Relaxed structures: amorphous Ta83Al10Hf7 oxide

A learned potential made each cell by melting and quenching, and DFT then relaxed it at 0 K.

A cell of the glass, with its volume free (Al3Hf2O71Ta25), relaxed in r2SCAN+rVV10:
101
Lattice="11.1625 0 0 0 11.1625 0 0 0 11.1625" pbc="T T T"
Ta 7.86 2.573 0.035
O 8.738 4.286 0.042
O 10.723 10.666 0.098
Ta 11.064 1.329 0.216
O 1.646 7.348 0.452
O 6.292 3.17 0.818
O 1.906 4.633 0.771
Ta 5.009 4.724 0.91
O 10.556 6.009 1.054
O 9.79 8.523 1.056
O 7.975 0.929 1.177
O 4.211 6.392 1.174
O 3.51 9.287 1.254
Ta 1.237 6.011 1.778
O 10.834 2.172 1.883
O 3.955 3.475 2.08
Al 3.906 7.846 2.102
O 7.541 7.695 2.158
Ta 9.365 7.126 2.351
O 6.153 5.093 2.523
O 5.607 0.878 2.557
O 8.45 2.885 2.639
O 8.874 5.314 2.789
O 2.496 7.059 2.923
Ta 7.457 1.057 2.987
O 0.487 4.732 3.105
O 0.04 7.392 3.102
O 5.225 8.37 3.125
Ta 4.48 2.271 3.34
Ta 10.325 3.448 3.293
O 7.404 10.336 3.451
O 3.057 1.073 3.618
Ta 7.334 4.347 3.695
Ta 6.928 8.565 3.786
O 2.159 9.651 3.88
O 6.453 2.588 4.007
O 8.844 7.686 4.207
Ta 1.376 8.054 4.327
O 8.886 1.033 4.564
O 0.06 2.452 4.562
O 9.079 4.036 4.836
O 4.081 3.305 4.889
O 6.462 5.218 5.118
Ta 2.621 11.156 5.152
O 2.28 6.832 5.419
O 0.684 0.119 5.538
O 6.119 7.901 5.462
O 4.55 10.589 5.496
O 0.012 8.613 5.561
Ta 10.255 1.251 5.8
O 8.239 9.276 5.975
O 10.428 5.987 6.219
Ta 9.498 7.661 6.168
O 2.814 1.516 6.272
Ta 6.033 6.403 6.589
O 8.04 6.41 6.623
O 2.493 9.688 6.565
Ta 3.635 3.188 6.741
O 2.119 4.493 6.844
Ta 9.212 4.478 6.79
O 10.113 2.779 6.953
O 4.502 5.166 6.968
O 7.521 3.763 7.138
O 4.268 7.61 7.144
Ta 4.528 9.617 7.106
Ta 2.734 6.246 7.154
O 10.016 11.044 7.191
O 7.582 0.79 7.3
O 5.183 2.457 7.422
Hf 0.62 9.87 7.485
Ta 8.159 10.215 7.641
Al 6.853 2.304 7.839
O 1.463 7.626 7.76
O 9.819 8.583 7.825
O 6.334 9.54 7.783
O 4.101 10.926 8.329
O 1.347 0.265 8.381
O 6.358 6.792 8.466
O 2.81 2.697 8.64
O 9.304 5.126 8.584
Al 2.829 0.9 9.03
O 2.47 5.827 9.202
O 0.621 9.292 9.529
O 7.118 2.261 9.565
O 3.291 8.656 9.623
O 8.588 9.927 9.557
Ta 1.723 7.628 9.741
O 0.314 4.478 9.918
O 10.903 7.16 9.922
Ta 2.19 3.888 10.087
Ta 6.751 7.279 10.196
Ta 9.943 5.457 10.287
O 9.7 1.982 10.412
O 8.611 7.247 10.37
Ta 10.019 8.97 10.395
O 3.441 0.547 10.632
O 4.013 4.08 10.568
O 1.437 2.2 10.715
O 5.98 8.871 10.749
Hf 4.225 9.956 10.809
O 6.33 5.696 10.99

A cell of the glass, with its volume free (Al3Hf2O71Ta25), relaxed in r2SCAN+rVV10:
101
Lattice="11.2069 0 0 0 11.2069 0 0 0 11.2069" pbc="T T T"
O 2.299 0.441 0.051
O 6.281 9.508 0.083
O 2.245 6.098 0.303
O 5.629 0.696 0.365
Ta 9.934 8.919 0.488
Ta 1.774 8.059 0.581
Ta 10.942 3.098 0.71
Ta 3.048 4.326 0.817
Ta 4.962 8.382 0.849
O 3.643 2.512 1.071
O 4.713 5.012 1.141
O 0.144 7.578 1.261
O 9.066 2.414 1.483
O 6.493 3.02 1.497
O 0.555 1.631 1.63
O 3.385 7.788 1.737
O 8.713 7.833 1.679
O 1.734 9.665 1.739
Ta 1.863 0.27 1.883
Ta 5.237 1.704 1.858
O 10.188 10.127 1.981
O 10.78 3.983 2.401
O 6.049 8.744 2.557
O 2.36 4.29 2.652
O 3.55 0.471 2.791
O 6.666 6.041 2.925
O 6.248 0.516 3.097
Ta 7.727 7.613 3.205
Ta 9.529 2.859 3.374
O 4.901 2.985 3.604
O 1.023 0.011 3.721
O 9.667 1.07 3.826
O 8.237 9.57 3.772
Ta 10.433 10.468 3.837
O 7.908 3.493 3.968
Ta 6.438 10.167 4.065
Ta 3.145 3.604 4.197
Hf 6.239 4.598 4.163
O 0.026 8.754 4.211
O 4.498 9.906 4.512
O 8.81 6.926 4.562
O 2.509 1.918 4.679
Ta 3.053 0.025 4.839
O 10.654 3.517 4.915
O 4.335 5.004 4.949
O 6.34 8.09 5.008
O 2.998 7.622 5.11
O 0.61 6.275 5.293
Ta 1.175 8.064 5.534
O 2.145 4.291 5.721
O 2.052 9.986 5.707
O 9.966 10.473 5.714
O 6.931 5.396 5.841
O 6.841 10.906 5.831
Ta 4.667 8.117 5.918
Ta 0.217 4.593 6.165
O 4.173 0.627 6.272
Ta 8.285 6.56 6.459
Al 3.487 5.28 6.641
O 9.82 5.526 6.702
O 8.455 8.441 6.865
O 4.54 6.668 7.043
O 4.84 9.447 7.186
Ta 5.665 0.044 7.347
O 0.738 8.182 7.303
Ta 9.077 10.212 7.33
O 4.259 3.891 7.376
O 9.203 1.018 7.611
O 0.01 3.305 7.649
O 2.071 5.549 7.81
O 5.89 1.816 8.033
O 7.967 6.263 8.376
O 7.367 10.522 8.396
O 10.391 9.816 8.49
Ta 9.849 2.428 8.611
O 2.089 10.196 8.707
Ta 4.614 3.02 8.912
Al 0.75 9.015 8.9
O 8.603 3.738 9.053
O 3.431 1.598 9.197
O 10.948 5.551 9.343
O 5.164 10.844 9.266
Ta 1.589 5.601 9.616
O 1.641 7.554 9.735
Ta 3.283 10.947 9.839
Ta 9.032 5.798 9.855
O 3.37 4.392 9.958
O 5.905 3.784 10.138
O 7.765 1.478 10.271
O 10.559 1.98 10.259
Ta 7.032 10.933 10.312
O 9.427 7.52 10.392
O 0.385 9.345 10.721
O 5.307 7.034 10.857
O 8.705 10.158 10.868
O 1.198 3.955 11.044
Al 5.77 5.375 10.991
O 3.6 9.333 10.971
O 7.516 5.406 11.064
Hf 7.846 3.237 11.194
O 9.643 4.374 11.205

A cell of the glass, with its volume free (Al3Hf2O71Ta25), relaxed in r2SCAN+rVV10:
101
Lattice="11.0848 0 0 0 11.0848 0 0 0 11.0848" pbc="T T T"
O 0.825 3.938 0.277
Ta 1.68 5.617 0.28
O 0.457 7.192 0.27
O 3.449 4.798 0.477
Hf 4.875 7.893 0.515
O 7.078 0.594 0.792
Ta 7.167 4.636 0.873
O 3.961 1.946 0.969
Ta 10.938 2.464 1.018
O 8.729 7.645 1.036
Hf 1.699 8.927 0.975
O 6.184 6.225 1.196
O 2.984 7.239 1.219
O 1.29 1.332 1.374
O 9.766 0.912 1.698
O 6.342 8.612 1.687
O 10.711 9.284 1.727
Ta 3.993 3.619 1.809
O 2.922 10.239 1.806
O 8.085 3.105 1.862
Ta 8.059 1.253 2.202
O 1.433 5.558 2.313
Ta 2.93 0.935 2.386
O 5.82 3.859 2.426
O 8.321 5.46 2.432
O 10.598 3.511 2.518
Ta 7.535 7.467 2.561
O 2.81 2.886 3.035
O 4.781 0.837 3.129
O 1.409 8.292 3.094
O 4.006 5.245 3.293
Ta 2.599 6.644 3.288
O 9.279 7.791 3.54
O 4.137 7.953 3.536
Ta 9.132 4.102 3.641
Ta 10.696 8.955 3.65
O 7.272 0.456 3.774
O 6.339 6.566 3.946
O 7.103 8.892 3.966
O 2.234 0.425 4.168
O 9.065 2.168 4.157
Ta 5.702 4.794 4.289
O 10.106 10.617 4.289
O 7.461 4.202 4.623
Ta 5.482 8.504 4.709
Ta 5.56 0.946 4.828
O 10.055 5.151 4.837
O 5.168 2.887 4.866
O 2.164 6.425 5.058
O 4.906 10.267 5.307
Ta 8.791 0.675 5.43
O 0.002 7.99 5.497
O 2.621 9.048 5.711
Ta 2.577 10.942 5.942
O 4.914 5.013 6.025
Al 10.33 6.431 5.953
O 7.022 1.118 6.086
O 8.474 9.904 6.095
O 3.935 1.37 6.167
O 5.804 7.714 6.364
O 0.922 0.048 6.706
Ta 4.258 3.295 6.674
Ta 1.785 7.6 6.652
O 9.522 1.504 6.909
O 8.974 6.909 7
O 0.531 6.024 7.108
O 2.597 3.825 7.235
O 3.267 6.693 7.499
Ta 8.836 8.876 7.583
O 2.987 10.774 7.914
O 5.364 3.11 8.109
Al 1.309 4.719 8.05
Ta 4.958 7.247 8.079
O 1.402 8.688 8.102
O 8.606 4.029 8.224
O 10.246 9.768 8.202
O 0.066 3.539 8.324
O 6.662 6.14 8.266
O 4.653 9.044 8.304
O 7.398 9.538 8.584
Ta 9.776 2.386 8.704
Ta 8.366 5.797 8.724
Ta 1.039 10.568 8.755
O 11.008 0.968 9.096
O 7.736 1.402 9.247
Al 6.186 2.337 9.442
O 9.267 7.52 9.403
O 1.77 5.557 9.502
O 5.341 0.77 9.591
Ta 4.001 10.42 9.572
O 4.952 6.889 9.926
O 2.355 0.146 10.107
Ta 7.188 10.76 10.12
O 0.478 9.585 10.452
O 9.708 2.64 10.621
O 8.274 5.331 10.585
O 3.288 8.958 10.647
O 5.657 9.654 10.611
O 8.802 9.996 10.731
O 6.262 3.472 10.789
Ta 9.95 8.467 10.996

A cell of the glass, with its volume free (Al3Hf2O71Ta25), relaxed in r2SCAN+rVV10:
101
Lattice="10.9359 0 0 0 10.9359 0 0 0 10.9359" pbc="T T T"
Ta 2.034 0.177 0.07
O 3.457 1.571 0.142
O 1.536 3.013 0.248
Ta 7.976 5.113 0.375
Hf 9.195 0.634 0.485
Ta 5.315 0.867 0.74
O 6.415 6.184 0.661
O 6.285 10.146 0.654
O 3.394 4.435 0.797
O 1.756 9.378 0.846
O 3.915 10.34 0.756
Ta 4.563 6.104 0.906
O 3.073 7.323 1.089
O 8.821 6.669 1.158
O 7.291 1.426 1.381
O 0.508 7.158 1.579
Ta 2.727 2.807 1.726
O 8.245 3.891 1.735
O 1.777 0.931 2.06
O 4.605 2.082 2.181
O 10.406 9.586 2.241
Ta 9.803 7.742 2.329
Hf 3.493 9.127 2.323
O 9.813 1.188 2.36
O 4.961 7.622 2.393
O 4.79 5.096 2.592
Ta 8.174 2.334 2.986
O 1.541 3.422 3.018
O 8.104 8.648 2.974
Ta 0.455 0.012 3.208
O 4.727 10.651 3.2
O 1.88 9.723 3.69
O 7.589 0.507 3.841
O 6.539 2.743 3.84
Ta 4.504 6.361 3.94
O 9.928 6.821 3.939
O 3.084 7.664 4.032
Ta 5.292 1.282 4.149
O 9.513 3.068 4.113
Al 0.352 2.983 4.265
Ta 7.964 9.698 4.483
O 0.538 1.259 4.587
O 3.789 2.302 4.695
O 10.015 10.033 4.846
O 5.89 6.968 4.934
O 3.681 5.123 5.144
O 6.242 9.471 5.164
O 1.269 3.691 5.642
O 0.703 7.642 5.624
O 8.235 7.809 5.645
Ta 2.345 8.617 5.567
O 7.209 4.934 5.739
O 10.001 4.965 5.826
O 3.496 10.157 5.805
O 5.77 0.905 5.941
Ta 9.924 6.885 5.876
Ta 3.386 3.526 6.158
O 8.169 10.419 6.508
Ta 6.773 6.553 6.564
Al 8.45 4.138 6.722
O 1.201 9.98 6.681
Ta 10.124 10.166 6.823
O 3.271 7.69 6.889
Ta 6.158 10.228 6.97
O 2.595 1.875 7.067
O 4.912 3.329 7.094
Ta 0.51 4.374 7.262
Ta 2.826 0.113 7.41
O 5.827 8.323 7.399
O 9.837 3.26 7.481
O 8.528 6.071 7.466
O 9.877 8.422 7.505
O 7.373 3.09 7.686
O 2.432 4.602 7.728
O 5.476 5.917 7.795
O 0.083 6.169 7.756
O 10.343 0.626 7.991
O 4.592 10.758 8.037
Ta 4.327 7.357 8.632
O 7.055 10.318 8.742
Al 10.225 2.174 8.863
Ta 5.92 3.085 8.858
O 0.796 3.234 8.886
Ta 9.605 6.892 9.054
O 2.138 10.789 9.158
O 4.056 3.372 9.39
O 2.667 8.025 9.383
O 7.916 7.531 9.528
Ta 2.429 4.164 9.856
O 4.042 5.879 9.919
O 5.869 1.526 9.971
O 9.398 5.244 9.976
O 10.726 8.034 10.02
O 5.322 8.182 9.992
O 9.066 2.066 10.118
O 6.756 4.218 10.082
O 1.427 5.753 10.246
Ta 7.063 9.183 10.175
O 0.202 0.545 10.867
Ta 1.465 7.569 10.856
O 8.74 9.724 10.864

A cell of the glass, with its volume free (Al3Hf2O71Ta25), relaxed in r2SCAN+rVV10:
101
Lattice="11.2205 0 0 0 11.2205 0 0 0 11.2205" pbc="T T T"
O 1.135 8.213 0.004
O 1.71 11.208 0.124
O 5.008 4.222 0.466
O 2.349 3.068 0.562
O 4.998 9.729 0.63
O 10.43 4.067 0.882
O 4.324 1.411 1.139
Ta 0.826 9.653 1.095
Ta 6.099 2.796 1.306
Ta 2.513 1.27 1.42
O 10.123 6.756 1.474
O 7.544 3.875 1.556
Ta 9.06 5.206 1.562
O 10.3 10.036 1.584
O 7.329 10.015 2.007
O 0.759 1.821 2.167
O 6.645 1.248 2.403
O 3.695 8.328 2.401
Ta 5.447 9.163 2.397
O 1.981 10.663 2.447
O 0.927 8.344 2.669
O 9.472 1.02 2.865
O 5.115 3.125 3.01
Al 10.63 7.466 2.969
Ta 8.815 10.418 2.951
O 9.678 3.923 3.193
O 6.492 7.838 3.175
O 8.418 5.951 3.331
O 3.142 1.351 3.426
Ta 10.739 2.295 3.466
O 2.468 6.058 3.521
O 9.296 8.567 3.542
O 5.007 10.581 3.518
Ta 5.233 1.339 3.642
Ta 2.617 7.896 3.883
O 11.035 6.116 4.022
O 1.008 3.529 4.132
Al 7.896 7.503 4.2
Ta 1.95 0.051 4.391
O 8.196 10.756 4.721
O 0.365 0.969 4.81
Ta 9.481 4.96 4.882
Ta 1.45 5.167 4.92
O 4.242 8.105 4.905
O 1.706 9.44 4.876
O 6.195 1.278 5.239
O 9.828 2.774 5.333
O 9.061 6.825 5.491
O 7.785 4.625 5.652
O 1.76 7.116 5.722
O 3.115 0.165 5.795
O 7.124 8.391 5.763
O 2.82 4.644 6.096
O 11.067 4.793 6.112
Ta 7.095 11.115 6.319
Ta 5.248 8.178 6.549
O 5.194 3.772 6.623
O 5.482 6.361 6.647
O 5.472 10.279 6.694
O 1.746 2.54 6.829
Ta 11.101 2.62 6.784
Hf 8.804 7.961 7.114
O 10.781 8.406 7.132
Ta 6.663 4.828 7.206
Ta 1.449 8.361 7.171
O 3.495 8.88 7.233
Ta 3.525 3.231 7.279
O 8.502 10.017 7.416
O 4.307 1.516 7.454
O 11.001 0.956 7.745
Ta 3.507 10.972 7.72
O 7.198 0.952 7.815
O 8.032 6.228 7.855
O 1.594 10.24 7.894
O 7.569 3.382 7.997
O 10.511 3.529 8.251
O 6.055 8.239 8.478
O 1.664 7.33 8.648
O 2.551 0.911 9.017
O 3.401 3.889 9.034
O 6.111 5.318 9.112
O 4.489 10.38 9.229
Ta 0.773 0.425 9.317
O 8.728 8.094 9.288
Ta 7.741 2.097 9.378
Hf 9.066 10.117 9.363
O 9.135 0.88 9.644
Ta 7.302 6.641 9.733
O 0.398 5.338 10.05
O 10.981 10.169 10.048
O 0.382 2.075 10.222
O 8.826 3.434 10.202
Ta 10.692 3.723 10.234
Ta 5.763 9.355 10.157
Al 1.385 6.767 10.284
O 7.314 10.313 10.286
O 6.457 2.042 10.736
Ta 3.384 4.323 10.876
O 6.208 7.624 10.937
O 2.815 6.047 11.026
O 8.257 5.822 11.114

A cell of the glass, with its volume free (Al3Hf2O71Ta25), relaxed in r2SCAN+rVV10:
101
Lattice="11.0757 0 0 0 11.0757 0 0 0 11.0757" pbc="T T T"
O 8.137 9.827 0.005
O 5.367 0.194 0.127
O 0.525 6.588 0.143
Al 2.517 2.954 0.203
Ta 9.828 5.747 0.295
O 7.535 1.68 0.444
Ta 0.49 8.482 0.436
O 9.548 7.76 0.569
O 4.538 6.429 0.822
O 4.001 3.499 0.915
O 9.916 3.92 1.004
O 8.057 5.91 1.025
Ta 6.978 11.023 0.979
Ta 7.642 7.786 1.173
O 10.085 1.408 1.304
O 2.146 8.126 1.449
O 1.375 3.079 1.521
O 3.346 10.478 1.672
O 6.329 9.32 1.847
Ta 4.178 4.994 1.946
O 10.99 9.264 2.014
O 2.375 5.605 2.282
Ta 10.932 2.672 2.4
O 7.338 0.535 2.738
O 5.803 4.538 2.841
O 6.561 7.077 2.753
O 8.424 8.614 3.011
O 10.478 6.496 3.123
Ta 2.631 7.397 3.072
Al 3.753 10.54 3.399
O 3.628 1.292 3.524
O 3.986 8.665 3.553
O 0.76 1.604 3.678
Hf 10.281 8.46 3.735
O 4.098 6.094 3.815
O 10.193 3.733 3.944
Ta 6.542 8.869 3.861
O 5.422 10.562 4.065
Ta 6.329 5.72 4.259
O 1.368 8.194 4.253
Ta 6.895 0.722 4.593
O 6.843 2.584 4.6
O 8.049 5.128 4.639
Ta 2.378 1.702 4.793
O 2.823 3.555 4.777
Ta 10.609 5.521 4.754
O 10.678 10.044 4.847
O 2.55 10.578 4.793
O 8.871 1.244 4.886
O 1.337 5.526 5.036
O 7.639 9.977 5.014
O 6.259 7.522 5.134
Hf 8.538 3.274 5.55
Ta 3.368 5.257 5.573
O 5.265 4.928 5.669
O 9.994 7.183 5.685
Ta 10.212 0.358 5.934
Ta 2.525 8.988 5.918
O 3.063 7.183 5.95
O 0.83 1.165 6.179
O 6.094 0.734 6.485
O 3.351 1.726 6.534
O 9.847 4.776 6.451
O 4.213 9.522 6.653
O 9.77 2.166 6.996
O 7.352 3.272 7.087
O 3.326 5.008 7.432
O 1.478 9.294 7.411
O 9.728 10.524 7.492
Ta 4.815 1.48 7.593
O 1.247 3.705 7.611
Ta 9.57 6.427 7.66
O 7.782 5.742 7.84
Ta 0.261 2.251 8.078
O 0.426 6.32 8.086
O 5.44 7.574 8.212
Ta 5.26 9.399 8.245
O 9.035 8.131 8.31
O 7.031 10.02 8.52
O 5.315 2.934 8.606
Ta 6.876 4.228 8.625
Ta 1.939 5.322 8.699
O 4.303 0.104 8.776
O 1.051 0.69 8.751
Al 1.001 10.059 8.937
Ta 8.858 9.897 9.133
O 3.017 6.696 9.491
O 5.568 5.309 9.569
O 9.599 5.686 9.579
O 9.187 0.7 9.678
O 10.654 2.909 9.69
O 8.025 3.56 9.887
O 10.685 9.387 9.871
Ta 4.86 6.956 10.038
O 4.429 9.044 9.973
O 2.025 4.143 10.111
O 1.905 9.628 10.43
O 6.58 7.677 10.726
O 2.758 1.319 10.758
Ta 9.196 2.237 10.803
Ta 3.523 10.734 10.963
